Relaxed point defects in CaBiPd6 (P-6m2)

Each is one defect in a periodic cell, named by the atoms that it adds and removes. Nearby atoms may have rearranged, and its site needn't be the most stable one. Unless it was free, the lattice is the bulk crystal's, which may come from another functional.

One interstitial H atom (Bi9Ca9HPd54), relaxed in r2SCAN with the lattice free:
73
Lattice="-8.6968 -5.0211 0 8.6968 -5.0211 0 0 0 14.2089" pbc="T T T"
Ca -2.897 -5.022 2.279
Ca 2.9 -5.022 2.279
Ca 0.002 -0.001 2.341
Pd -1.476 -7.546 2.424
Pd 1.479 -7.546 2.424
Pd -5.793 -4.992 2.424
Pd 0.002 -5 2.413
Pd 5.796 -4.992 2.424
Pd -4.366 -2.523 2.413
Pd -1.423 -2.53 2.424
Pd 1.426 -2.53 2.424
Pd 4.369 -2.523 2.413
Bi 0.002 -6.695 4.653
Bi -2.898 -1.675 4.653
Bi 2.901 -1.675 4.653
Pd -2.902 -6.694 4.764
Pd 2.905 -6.694 4.764
Pd -7.241 -4.183 4.777
Pd -4.342 -4.182 4.764
Pd -1.447 -4.191 4.764
Pd 1.45 -4.191 4.764
Pd 4.346 -4.182 4.764
Pd 7.244 -4.183 4.777
Pd 0.002 -1.68 4.777
Pd 0.002 -8.397 7.101
Pd -4.324 -5.842 7.101
Pd -1.474 -5.848 7.101
Pd 1.477 -5.848 7.101
Pd 4.327 -5.842 7.101
Pd -2.894 -3.377 7.101
Bi 0.002 -3.356 7.101
Pd 2.897 -3.377 7.101
Bi -5.789 -3.345 7.101
Bi 5.793 -3.345 7.101
Pd -1.424 -0.824 7.101
Pd 1.427 -0.824 7.101
Pd -2.902 -6.694 9.438
Pd 2.905 -6.694 9.438
Pd -7.241 -4.183 9.426
Pd -4.342 -4.182 9.438
Pd -1.447 -4.191 9.438
Pd 1.45 -4.191 9.438
Pd 4.346 -4.182 9.438
Pd 7.244 -4.183 9.426
Pd 0.002 -1.68 9.426
Bi 0.002 -6.695 9.55
Bi -2.898 -1.675 9.55
Bi 2.901 -1.675 9.55
Pd -1.476 -7.546 11.778
Pd 1.479 -7.546 11.778
Pd -5.793 -4.992 11.778
Pd 0.002 -5 11.79
Pd 5.796 -4.992 11.778
Pd -4.366 -2.523 11.79
Pd -1.423 -2.53 11.778
Pd 1.426 -2.53 11.778
Pd 4.369 -2.523 11.79
Ca -2.897 -5.022 11.923
Ca 2.9 -5.022 11.923
Ca 0.002 -0.001 11.862
Pd 0.002 -8.238 14.206
Pd -4.424 -5.911 14.206
Pd -1.365 -5.9 14.206
Pd 1.368 -5.9 14.206
Pd 4.427 -5.911 14.206
Ca -5.795 -3.348 14.206
Pd -2.904 -3.256 14.206
Ca 0.002 -3.35 14.206
Pd 2.907 -3.256 14.206
Ca 5.799 -3.348 14.206
Pd -1.562 -0.904 14.206
Pd 1.565 -0.904 14.206
H 0.002 -0.001 14.206
